Relaxed structures from a DFT study of Si on C's site near the interface of SiO2 on the polar faces of 4H-SiC

They can include metastable forms and reference structures, such as a clean host or a free molecule. Learned potentials proposed many of the starting structures, and made any amorphous part.

A periodic cell (C90H8O63Si121, charge +2), relaxed in HSE06:
282
Lattice="11.0972 0 0 -0.4268 11.089 0 -0.8096 0.6209 25.9901" pbc="T T T"
C 4.062 4.637 0.479
C 4.94 1.659 0.593
C 6.173 6.849 0.648
C 3.167 7.617 0.578
C 7.967 1.046 0.723
C 0.966 5.297 0.711
C 0.152 8.277 0.746
C 8.267 9.029 0.686
C 5.309 9.821 0.736
C 2.317 10.561 0.718
C 10.853 0.111 0.759
C 1.889 2.381 0.753
C 10.014 3.049 0.79
C 7.037 3.891 0.761
C 9.182 6.061 0.792
Si 2.751 5.851 1.133
Si 3.631 2.905 1.2
Si 4.894 8.069 1.231
Si 1.864 8.805 1.242
Si 7.034 10.328 1.243
Si 6.597 2.18 1.32
Si 5.739 5.129 1.255
Si 7.854 7.318 1.318
Si 9.974 9.497 1.349
Si 4.043 11.074 1.269
Si 1.463 0.657 1.356
Si 0.606 3.576 1.373
Si 8.739 4.316 1.375
Si -0.233 6.58 1.412
Si 9.637 1.363 1.488
C 3.624 2.905 3.146
C 2.747 5.844 3.114
C 4.905 8.043 3.115
C 1.859 8.784 3.128
C 4.052 11.082 3.141
C 6.598 2.161 3.218
C 5.729 5.114 3.176
C 7.87 7.318 3.219
C 9.995 9.516 3.245
C 7.03 10.313 3.184
C 1.477 0.661 3.253
C 9.605 1.385 3.33
C 0.621 3.604 3.26
C 8.733 4.358 3.254
C -0.232 6.566 3.274
Si 3.602 9.313 3.525
Si 6.174 0.445 3.829
Si 3.195 1.184 3.819
Si 5.311 3.39 3.817
Si 2.341 4.123 3.804
Si 7.437 5.593 3.832
Si 4.447 6.343 3.774
Si 1.483 7.066 3.816
Si 6.584 8.572 3.787
Si 0.62 10.015 3.84
Si 0.216 1.888 3.91
Si 8.304 2.635 3.874
Si 10.442 4.836 3.877
Si 9.576 7.801 3.864
Si 8.727 10.749 3.882
C 6.234 0.485 5.741
C 3.191 1.197 5.746
C 5.318 3.381 5.732
C 2.342 4.122 5.726
C 7.44 5.595 5.738
C 4.439 6.33 5.71
C 1.43 7.003 5.733
C 6.575 8.581 5.718
Si 3.568 9.356 5.702
C 0.216 1.88 5.79
C 8.323 2.643 5.762
C 10.431 4.822 5.762
C 9.58 7.801 5.76
C 0.619 10.018 5.76
C 8.728 10.751 5.771
Si 1.497 0.659 6.413
Si 9.592 1.394 6.388
Si 6.637 2.179 6.386
Si 3.619 2.921 6.397
Si 0.641 3.612 6.383
Si 8.737 4.351 6.377
Si 5.758 5.074 6.375
Si 2.74 5.822 6.398
Si -0.257 6.523 6.379
Si 7.893 7.297 6.378
Si 9.988 9.521 6.41
Si 7.027 10.299 6.411
Si 4.589 0.19 6.53
Si 5.106 7.828 6.534
Si 1.67 8.646 6.53
C 7.856 7.335 8.245
C 1.485 0.666 8.295
C 9.58 1.39 8.258
C 6.586 2.137 8.268
C 3.619 2.891 8.294
C 0.646 3.625 8.259
C 8.73 4.359 8.252
C 5.724 5.117 8.252
C 2.754 5.841 8.286
C -0.221 6.577 8.253
C 4.889 8.059 8.33
C 10.009 9.531 8.289
C 7.014 10.285 8.293
C 1.87 8.778 8.361
C 4.053 11.067 8.371
Si 9.163 6.105 8.85
Si 7.882 0.928 8.938
Si 1.911 2.402 8.942
Si 10.043 3.103 8.863
Si 7.002 3.858 8.861
Si 4.029 4.609 8.945
Si 1.044 5.338 8.933
Si 8.295 9.052 8.928
Si 2.327 10.532 8.948
Si -0.663 11.268 8.924
Si 4.896 1.693 9.012
Si 6.193 6.803 8.957
Si 3.168 7.546 8.968
Si 0.159 8.286 8.969
Si 5.325 9.807 8.97
C 10.051 3.095 10.717
C 6.982 3.851 10.701
C 9.158 6.122 10.688
C 7.876 0.927 10.838
C 1.909 2.412 10.839
C 4.036 4.614 10.839
C 1.049 5.344 10.832
C 6.168 6.829 10.821
C 3.191 7.567 10.849
C 0.177 8.29 10.831
C 8.291 9.048 10.81
C 2.327 10.525 10.822
C -0.669 11.275 10.807
C 4.883 1.669 10.91
C 5.309 9.786 10.851
Si 8.733 4.353 11.117
Si 1.47 0.678 11.43
Si 5.769 5.087 11.424
Si -0.263 6.555 11.435
Si 7.888 7.302 11.424
Si 10.006 9.549 11.428
Si 9.587 1.428 11.478
Si 6.611 2.17 11.491
Si 3.595 2.909 11.539
Si 0.601 3.621 11.479
Si 2.759 5.843 11.487
Si 4.898 8.064 11.504
Si 1.889 8.802 11.451
Si 7.021 10.286 11.471
Si 4.019 11.005 11.514
C 8.738 4.338 12.835
C 1.474 0.68 13.276
C 5.816 5.082 13.289
C -0.289 6.529 13.322
C 7.901 7.27 13.304
C 1.873 8.798 13.312
C 10.012 9.562 13.284
C 7.019 10.283 13.346
C 9.582 1.454 13.442
C 6.623 2.18 13.407
C 0.561 3.627 13.418
C 2.781 5.86 13.377
C 4.918 8.057 13.425
C 4.017 10.982 13.42
C 3.578 2.927 13.483
Si 7.638 5.435 13.817
Si 8.357 2.882 13.901
Si 10.193 4.79 13.87
Si 4.553 6.299 13.949
Si 1.418 7.073 13.922
Si 9.595 7.818 13.875
Si 0.615 10.051 13.906
Si 6.166 0.431 13.994
Si 3.158 1.149 13.985
Si 0.225 1.875 14.01
Si 5.346 3.416 13.992
Si 6.663 8.53 13.987
Si 8.727 10.779 13.955
Si 2.239 4.199 14.068
Si 3.55 9.217 14.062
C 8.721 4.406 15.152
H 1.256 7.147 15.367
O 9.537 7.951 15.497
O 0.663 10.223 15.542
O 6.051 0.437 15.6
O 2.948 1.028 15.606
O 5.511 3.636 15.611
O 4.795 6.163 15.567
O 6.993 8.565 15.607
O 8.732 10.518 15.577
O 0.43 1.665 15.66
O 1.97 4.494 15.669
O 3.315 8.935 15.664
Si 1.524 0.549 16.242
H 8.703 4.446 16.237
Si 8.485 9.01 16.154
Si 5.175 4.917 16.548
H 10.408 1.804 17.112
Si 2.381 5.138 17.113
O 2.429 6.752 17.095
Si 3.066 8.245 17.134
Si 6.216 0.75 17.168
O 7.452 1.774 17.316
O 3.859 4.569 17.409
O 6.255 5.282 17.678
O 8.743 8.956 17.716
O 4.886 1.471 17.756
O 4.526 8.186 17.8
O 1.217 11.501 17.835
O 6.058 10.406 17.879
O 10.014 1.557 17.956
O 2.071 9.104 18.07
O 1.486 4.584 18.334
Si 8.601 2.169 18.382
O 8.703 3.791 18.497
O 8.935 6.486 18.712
Si 5.564 9.068 18.654
Si 1.464 10.321 18.95
Si 8.374 7.987 18.954
O 6.765 8.07 19.055
Si 4.543 2.22 19.156
O 2.981 2.603 19.276
Si 5.868 5.041 19.278
O 5.467 3.489 19.434
Si 8.688 5.077 19.484
O 0.049 10.014 19.647
Si 1.875 3.703 19.654
O 8.16 1.476 19.775
H 4.821 5.941 19.751
O 4.838 9.551 19.997
O 7.219 5.226 20.147
O 0.526 2.997 20.2
O 2.489 10.658 20.176
O 4.945 1.16 20.296
O 9.028 8.595 20.283
O 9.787 4.854 20.637
Si 4.039 10.763 20.673
Si 10.075 9.698 20.809
O 2.43 4.658 20.871
Si 8.671 1.176 21.268
Si -0.52 3.6 21.289
O 9.244 10.992 21.304
O 9.53 2.47 21.741
O 1.037 6.705 21.73
O -0.25 9.032 22.07
O 7.353 0.934 22.199
Si 1.639 5.258 22.152
O 4.508 10.678 22.226
O 0.404 4.231 22.487
Si 0.182 7.641 22.729
Si 5.625 11.532 23.04
O 9.964 6.799 23.206
O 2.516 5.539 23.491
O 5.242 1.59 23.816
O 1.138 7.919 24.018
O 8.821 4.465 24.117
O 4.088 3.714 24.17
O 3.946 8.184 24.245
O 2.629 1.586 24.337
O 9.769 2.043 24.329
O 5.083 5.986 24.278
O 6.69 8.254 24.253
O 2.387 10.116 24.31
O 8.71 10.384 24.339
O 6.159 10.664 24.291
O -0.005 11.249 24.316
Si 9.586 5.879 24.462
Si 3.673 5.188 24.56
Si 4.079 2.223 24.695
Si 2.442 8.556 24.71
Si 5.335 7.508 24.766
Si 7.311 9.682 24.808
Si 1.499 11.325 24.857
Si 9.634 11.633 24.874
Si 8.798 3.124 25.046
O 7.455 2.139 25.345
O -0.108 5.663 25.297
O 8.545 6.76 25.355
H 0.991 3.01 25.648
H -0.73 8.836 25.645
H 4.498 10.461 25.632
H 6.261 4.506 25.656

A periodic cell (C90H8O63Si121, charge +1, net moment 1 μB), relaxed in HSE06:
282
Lattice="11.0972 0 0 -0.4268 11.089 0 -0.8096 0.6209 25.9901" pbc="T T T"
C 4.064 4.637 0.484
C 4.941 1.657 0.6
C 3.168 7.618 0.587
C 7.968 1.045 0.729
C 0.969 5.297 0.716
C 6.174 6.848 0.653
C 8.267 9.029 0.69
C 5.309 9.819 0.743
C 2.317 10.561 0.724
C 10.854 0.11 0.763
C 1.89 2.38 0.758
C 10.016 3.048 0.793
C 7.039 3.89 0.764
C 9.184 6.06 0.795
C 0.154 8.277 0.751
Si 2.753 5.852 1.146
Si 3.632 2.904 1.211
Si 4.896 8.068 1.249
Si 6.599 2.179 1.329
Si 5.742 5.127 1.266
Si 7.856 7.316 1.327
Si 1.864 8.807 1.258
Si 7.033 10.326 1.255
Si 4.043 11.071 1.284
Si 1.464 0.657 1.368
Si 0.609 3.576 1.382
Si 8.74 4.316 1.383
Si -0.231 6.58 1.42
Si 9.974 9.495 1.359
Si 9.637 1.362 1.496
C 3.625 2.905 3.15
C 2.751 5.845 3.117
C 4.908 8.042 3.123
C 1.861 8.788 3.137
C 6.598 2.157 3.222
C 5.732 5.111 3.178
C 7.874 7.315 3.22
C 9.993 9.516 3.248
C 7.029 10.311 3.187
C 4.049 11.08 3.151
C 1.476 0.662 3.259
C 9.605 1.384 3.334
C 0.622 3.605 3.264
C 8.736 4.355 3.257
C -0.228 6.566 3.277
Si 3.606 9.309 3.553
Si 6.172 0.441 3.839
Si 3.194 1.185 3.832
Si 5.314 3.389 3.826
Si 2.343 4.127 3.812
Si 7.439 5.591 3.84
Si 4.453 6.34 3.789
Si 1.486 7.069 3.826
Si 6.59 8.566 3.803
Si 0.215 1.89 3.918
Si 8.303 2.634 3.881
Si 10.443 4.838 3.884
Si 9.579 7.799 3.873
Si 0.615 10.016 3.855
Si 8.723 10.747 3.891
C 6.224 0.477 5.745
C 5.321 3.374 5.737
C 2.34 4.136 5.729
C 7.444 5.592 5.742
C 4.459 6.304 5.716
C 1.436 7.015 5.738
C 6.617 8.561 5.725
Si 3.588 9.333 5.728
C 3.179 1.222 5.752
C 0.209 1.888 5.794
C 8.318 2.643 5.766
C 10.432 4.827 5.766
C 9.589 7.799 5.764
C 0.582 10.03 5.767
C 8.713 10.755 5.776
Si 1.488 0.664 6.409
Si 9.585 1.395 6.387
Si 6.628 2.171 6.383
Si 3.611 2.929 6.393
Si 0.64 3.621 6.382
Si 8.734 4.354 6.377
Si 5.751 5.076 6.369
Si 2.749 5.838 6.39
Si -0.248 6.534 6.376
Si 7.895 7.306 6.371
Si 9.977 9.53 6.406
Si 7.015 10.29 6.404
Si 4.557 0.188 6.513
Si 5.082 7.862 6.5
Si 1.668 8.686 6.51
C 7.861 7.331 8.246
C 1.482 0.669 8.295
C 9.578 1.39 8.259
C 6.586 2.136 8.269
C 3.617 2.896 8.294
C 0.646 3.628 8.26
C 8.731 4.358 8.254
C 5.728 5.113 8.252
C 2.757 5.845 8.285
C -0.22 6.578 8.255
C 4.901 8.05 8.331
C 10.003 9.533 8.291
C 7.011 10.283 8.292
C 1.865 8.783 8.357
C 4.048 11.069 8.367
Si 9.162 6.108 8.844
Si 7.877 0.925 8.931
Si 1.911 2.405 8.936
Si 10.042 3.105 8.859
Si 6.999 3.859 8.855
Si 4.032 4.614 8.937
Si 1.048 5.343 8.926
Si 6.187 6.809 8.945
Si 8.291 9.049 8.921
Si 2.325 10.532 8.94
Si -0.666 11.267 8.919
Si 4.893 1.691 9.002
Si 3.175 7.555 8.951
Si 0.162 8.29 8.96
Si 5.318 9.8 8.955
C 10.052 3.094 10.716
C 6.983 3.85 10.7
C 9.16 6.121 10.687
C 7.876 0.926 10.837
C 1.909 2.412 10.838
C 4.037 4.616 10.837
C 1.05 5.345 10.83
C 6.171 6.826 10.819
C 3.19 7.569 10.842
C 0.176 8.291 10.829
C 8.289 9.047 10.81
C 5.308 9.787 10.846
C 2.325 10.527 10.82
C -0.67 11.274 10.807
C 4.883 1.669 10.907
Si 8.733 4.354 11.111
Si 1.469 0.679 11.424
Si 5.771 5.089 11.417
Si -0.263 6.556 11.427
Si 7.887 7.3 11.416
Si 1.889 8.802 11.441
Si 10.004 9.547 11.421
Si 9.586 1.428 11.47
Si 6.61 2.17 11.482
Si 3.597 2.911 11.53
Si 0.602 3.622 11.472
Si 2.761 5.845 11.477
Si 4.899 8.062 11.491
Si 7.018 10.284 11.462
Si 4.019 11.005 11.504
C 8.739 4.338 12.832
C 1.474 0.68 13.275
C 5.817 5.08 13.288
C -0.288 6.529 13.318
C 7.902 7.269 13.302
C 1.874 8.798 13.307
C 10.011 9.562 13.282
C 7.018 10.282 13.343
C 9.582 1.454 13.44
C 6.622 2.18 13.404
C 0.561 3.627 13.417
C 2.781 5.861 13.373
C 4.917 8.057 13.421
C 4.016 10.982 13.417
C 3.578 2.927 13.48
Si 7.639 5.435 13.811
Si 8.357 2.882 13.895
Si 10.192 4.79 13.864
Si 4.553 6.299 13.941
Si 1.419 7.074 13.914
Si 9.595 7.816 13.868
Si 0.615 10.05 13.9
Si 8.726 10.778 13.948
Si 6.166 0.43 13.985
Si 3.158 1.15 13.978
Si 0.224 1.875 14.005
Si 5.346 3.416 13.984
Si 6.663 8.528 13.979
Si 2.24 4.199 14.06
Si 3.551 9.217 14.052
C 8.721 4.406 15.149
H 1.256 7.15 15.36
O 9.539 7.95 15.494
O 0.665 10.219 15.539
O 6.053 0.437 15.596
O 2.948 1.029 15.603
O 5.509 3.633 15.609
O 4.791 6.163 15.564
O 6.992 8.564 15.604
O 8.731 10.518 15.575
O 0.427 1.662 15.66
O 1.976 4.491 15.668
O 3.317 8.938 15.661
Si 8.485 9.009 16.145
Si 1.524 0.547 16.233
H 8.704 4.446 16.233
Si 5.175 4.917 16.539
H 10.401 1.788 17.095
Si 2.385 5.139 17.107
O 2.431 6.753 17.096
Si 3.067 8.247 17.125
Si 6.215 0.75 17.16
O 7.449 1.775 17.318
O 3.863 4.572 17.41
O 6.256 5.281 17.672
O 8.742 8.954 17.709
O 4.885 1.468 17.753
O 4.526 8.188 17.799
O 1.217 11.498 17.83
O 10.015 1.559 17.948
O 6.059 10.408 17.876
O 2.072 9.102 18.068
O 1.49 4.588 18.331
Si 8.601 2.166 18.38
O 8.702 3.788 18.502
Si 5.564 9.071 18.649
O 8.934 6.484 18.711
Si 8.375 7.988 18.947
Si 1.466 10.321 18.944
O 6.765 8.072 19.053
Si 4.542 2.22 19.15
O 2.981 2.606 19.273
Si 5.867 5.04 19.268
O 5.468 3.488 19.428
Si 8.685 5.076 19.485
O 0.053 10.015 19.648
Si 1.876 3.707 19.651
H 4.82 5.939 19.743
O 8.167 1.47 19.773
O 4.842 9.555 19.994
O 7.215 5.227 20.143
O 0.525 3.002 20.194
O 2.493 10.659 20.171
O 4.944 1.163 20.293
O 9.032 8.593 20.276
O 9.783 4.853 20.64
Si 4.042 10.765 20.673
Si 10.079 9.694 20.81
O 2.431 4.658 20.87
Si 8.672 1.171 21.269
Si -0.519 3.6 21.288
O 9.244 10.986 21.304
O 9.534 2.466 21.736
O 1.038 6.7 21.734
O -0.248 9.024 22.068
O 7.351 0.935 22.195
Si 1.644 5.255 22.157
O 4.511 10.68 22.223
O 0.408 4.226 22.484
Si 0.186 7.636 22.737
Si 5.625 11.533 23.045
O 9.968 6.793 23.209
O 2.52 5.531 23.494
O 5.239 1.59 23.815
O 1.144 7.917 24.019
O 8.828 4.459 24.117
O 4.09 3.712 24.175
O 3.945 8.185 24.249
O 2.631 1.583 24.34
O 9.768 2.039 24.33
O 5.081 5.988 24.278
O 6.687 8.256 24.256
O 2.382 10.115 24.313
O 8.71 10.384 24.341
O 6.162 10.664 24.288
O -0.004 11.25 24.319
Si 9.588 5.875 24.471
Si 3.675 5.186 24.573
Si 4.079 2.222 24.707
Si 2.443 8.557 24.724
Si 5.334 7.508 24.777
Si 7.312 9.681 24.818
Si 1.499 11.325 24.869
Si 9.634 11.632 24.884
Si 8.8 3.121 25.055
O 7.456 2.136 25.347
O -0.104 5.666 25.299
O 8.543 6.754 25.356
H 4.494 10.459 25.64
H 0.992 3.008 25.654
H 6.264 4.503 25.66
H -0.728 8.838 25.651

A periodic cell (C90H8O63Si121), relaxed in HSE06:
282
Lattice="11.0972 0 0 -0.4268 11.089 0 -0.8096 0.6209 25.9901" pbc="T T T"
C 4.063 4.638 0.489
C 4.94 1.656 0.605
C 3.167 7.621 0.595
C 7.966 1.044 0.733
C 0.97 5.298 0.722
C 6.173 6.849 0.659
C 8.265 9.029 0.694
C 5.306 9.819 0.749
C 2.314 10.563 0.729
C 10.852 0.111 0.767
C 1.889 2.381 0.762
C 10.017 3.049 0.795
C 7.039 3.889 0.767
C 9.183 6.061 0.799
C 0.153 8.279 0.754
Si 3.631 2.905 1.221
Si 2.754 5.854 1.16
Si 6.599 2.178 1.338
Si 5.743 5.127 1.277
Si 7.856 7.315 1.337
Si 4.895 8.069 1.269
Si 1.862 8.81 1.272
Si 7.029 10.325 1.267
Si 4.04 11.07 1.299
Si 1.462 0.659 1.377
Si 0.609 3.578 1.39
Si 8.739 4.316 1.39
Si -0.231 6.581 1.427
Si 9.972 9.495 1.368
Si 9.634 1.362 1.502
C 2.753 5.849 3.12
C 4.906 8.044 3.133
C 1.858 8.793 3.143
C 6.597 2.155 3.226
C 3.624 2.908 3.153
C 5.734 5.109 3.181
C 7.877 7.312 3.222
C 7.026 10.309 3.191
C 4.043 11.081 3.157
C 1.472 0.664 3.262
C 9.603 1.384 3.337
C 0.622 3.608 3.267
C 8.737 4.354 3.26
C -0.227 6.567 3.279
C 9.989 9.517 3.251
Si 3.602 9.31 3.587
Si 6.165 0.436 3.849
Si 3.19 1.189 3.844
Si 5.314 3.388 3.835
Si 2.344 4.134 3.819
Si 7.44 5.59 3.848
Si 4.458 6.339 3.807
Si 1.489 7.075 3.836
Si 6.592 8.561 3.822
Si 0.212 1.893 3.923
Si 8.3 2.633 3.888
Si 10.444 4.84 3.89
Si 9.58 7.798 3.882
Si 0.608 10.019 3.867
Si 8.717 10.747 3.898
C 6.208 0.466 5.749
C 5.324 3.364 5.741
C 2.337 4.154 5.732
C 7.451 5.586 5.745
C 4.481 6.275 5.722
C 1.446 7.032 5.741
C 6.659 8.539 5.731
C 3.163 1.251 5.755
C 0.2 1.898 5.797
C 8.313 2.642 5.769
C 10.433 4.833 5.769
C 9.601 7.796 5.769
Si 3.604 9.311 5.757
C 0.542 10.046 5.771
C 8.695 10.76 5.78
Si 1.478 0.671 6.403
Si 9.578 1.395 6.386
Si 6.618 2.158 6.38
Si 3.604 2.94 6.388
Si 0.641 3.629 6.381
Si 8.733 4.356 6.376
Si 5.748 5.073 6.363
Si 2.763 5.858 6.382
Si -0.234 6.545 6.373
Si 7.903 7.309 6.365
Si 9.963 9.538 6.401
Si 6.999 10.276 6.396
Si 4.516 0.182 6.492
Si 5.058 7.898 6.464
Si 1.668 8.734 6.486
C 7.868 7.325 8.248
C 1.478 0.672 8.295
C 9.576 1.39 8.26
C 6.586 2.132 8.27
C 3.616 2.9 8.294
C 0.647 3.63 8.261
C 8.734 4.356 8.257
C 5.734 5.107 8.254
C 2.761 5.849 8.283
C -0.216 6.578 8.256
C 4.917 8.036 8.338
C 9.998 9.533 8.292
C 7.007 10.279 8.291
C 1.862 8.788 8.353
C 4.043 11.07 8.362
Si 9.165 6.109 8.84
Si 7.874 0.919 8.924
Si 1.913 2.406 8.93
Si 10.043 3.104 8.854
Si 6.999 3.857 8.851
Si 4.036 4.618 8.929
Si 1.054 5.348 8.918
Si 6.185 6.812 8.938
Si 3.186 7.564 8.934
Si 0.167 8.292 8.95
Si 8.288 9.044 8.915
Si 5.311 9.789 8.94
Si 2.325 10.531 8.932
Si -0.667 11.265 8.914
Si 4.89 1.686 8.991
C 10.054 3.092 10.715
C 6.986 3.847 10.7
C 9.164 6.118 10.687
C 7.876 0.923 10.835
C 1.91 2.412 10.837
C 4.04 4.616 10.836
C 1.052 5.344 10.829
C 6.177 6.82 10.821
C 3.191 7.57 10.837
C 0.176 8.29 10.827
C 8.289 9.044 10.81
C 5.307 9.786 10.842
C 2.324 10.527 10.819
C -0.67 11.273 10.806
C 4.883 1.668 10.904
Si 8.735 4.352 11.106
Si 1.47 0.678 11.418
Si 5.774 5.088 11.411
Si -0.261 6.555 11.419
Si 7.888 7.296 11.411
Si 1.891 8.8 11.432
Si 10.004 9.544 11.415
Si 9.587 1.425 11.462
Si 6.611 2.168 11.474
Si 3.599 2.911 11.521
Si 0.604 3.622 11.465
Si 2.764 5.847 11.467
Si 4.902 8.059 11.479
Si 7.017 10.281 11.453
Si 4.02 11.003 11.494
C 8.74 4.336 12.829
C 1.474 0.679 13.274
C 5.818 5.077 13.288
C -0.286 6.528 13.317
C 7.904 7.267 13.302
C 1.875 8.797 13.304
C 10.012 9.56 13.28
C 7.019 10.28 13.34
C 9.582 1.453 13.438
C 6.624 2.178 13.402
C 0.563 3.626 13.416
C 2.784 5.86 13.369
C 4.919 8.055 13.419
C 4.017 10.981 13.414
C 3.579 2.925 13.478
Si 7.64 5.433 13.807
Si 8.358 2.88 13.889
Si 10.194 4.789 13.859
Si 4.554 6.297 13.934
Si 1.421 7.072 13.907
Si 9.597 7.814 13.863
Si 0.616 10.048 13.894
Si 8.727 10.777 13.942
Si 6.167 0.428 13.978
Si 3.159 1.149 13.972
Si 0.224 1.874 14
Si 5.348 3.413 13.978
Si 6.664 8.526 13.973
Si 3.553 9.216 14.043
Si 2.243 4.198 14.052
C 8.723 4.403 15.146
H 1.262 7.146 15.354
O 9.542 7.949 15.492
O 0.666 10.216 15.537
O 6.055 0.436 15.593
O 2.949 1.029 15.601
O 5.507 3.628 15.608
O 4.788 6.161 15.562
O 6.992 8.563 15.602
O 8.731 10.517 15.572
O 0.425 1.66 15.659
O 1.982 4.489 15.666
O 3.32 8.94 15.659
Si 8.486 9.007 16.137
Si 1.525 0.546 16.226
H 8.706 4.442 16.23
Si 5.176 4.914 16.531
H 10.396 1.775 17.084
Si 2.39 5.139 17.101
O 2.434 6.753 17.098
Si 3.069 8.247 17.118
Si 6.213 0.751 17.153
O 7.446 1.776 17.321
O 3.868 4.573 17.413
O 4.883 1.469 17.748
O 6.259 5.279 17.666
O 8.742 8.953 17.704
O 4.525 8.19 17.799
O 1.218 11.496 17.825
O 10.014 1.559 17.944
O 6.057 10.412 17.878
O 2.074 9.1 18.067
O 1.494 4.591 18.329
Si 8.602 2.164 18.379
O 8.704 3.786 18.505
Si 5.564 9.072 18.647
O 8.934 6.484 18.711
Si 8.376 7.989 18.942
Si 1.468 10.32 18.94
Si 4.542 2.22 19.145
O 6.766 8.074 19.05
O 2.981 2.607 19.274
Si 5.867 5.039 19.26
O 5.469 3.488 19.425
Si 8.685 5.076 19.485
Si 1.877 3.712 19.649
O 0.056 10.015 19.649
H 4.82 5.938 19.736
O 8.171 1.467 19.773
O 4.844 9.555 19.994
O 7.213 5.227 20.139
O 0.524 3.007 20.189
O 2.496 10.66 20.166
O 4.946 1.163 20.286
O 9.034 8.594 20.27
O 9.781 4.853 20.641
Si 4.044 10.767 20.672
Si 10.081 9.691 20.811
O 2.432 4.66 20.869
Si 8.672 1.169 21.271
Si -0.518 3.601 21.289
O 9.245 10.983 21.302
O 9.537 2.464 21.732
O 1.038 6.698 21.736
O -0.248 9.017 22.066
O 7.348 0.937 22.192
Si 1.648 5.255 22.163
O 4.512 10.685 22.221
O 0.412 4.223 22.482
Si 0.188 7.633 22.746
Si 5.624 11.537 23.052
O 9.969 6.789 23.211
O 2.523 5.528 23.495
O 5.235 1.594 23.813
O 1.149 7.917 24.02
O 8.835 4.456 24.115
O 4.088 3.712 24.179
O 2.632 1.581 24.341
O 9.764 2.036 24.329
O 5.077 5.991 24.279
O 3.943 8.187 24.253
O 6.682 8.259 24.259
O 2.377 10.115 24.316
O 8.707 10.386 24.342
O 6.163 10.665 24.287
O -0.005 11.253 24.321
Si 9.589 5.874 24.479
Si 3.675 5.186 24.585
Si 4.077 2.223 24.717
Si 2.444 8.56 24.739
Si 5.331 7.51 24.789
Si 7.31 9.682 24.828
Si 1.497 11.326 24.88
Si 9.633 11.632 24.892
Si 8.802 3.121 25.061
O 7.455 2.137 25.348
O -0.102 5.671 25.301
O 8.538 6.75 25.356
H 4.489 10.458 25.647
H 0.992 3.01 25.659
H 6.264 4.5 25.663
H -0.73 8.84 25.654
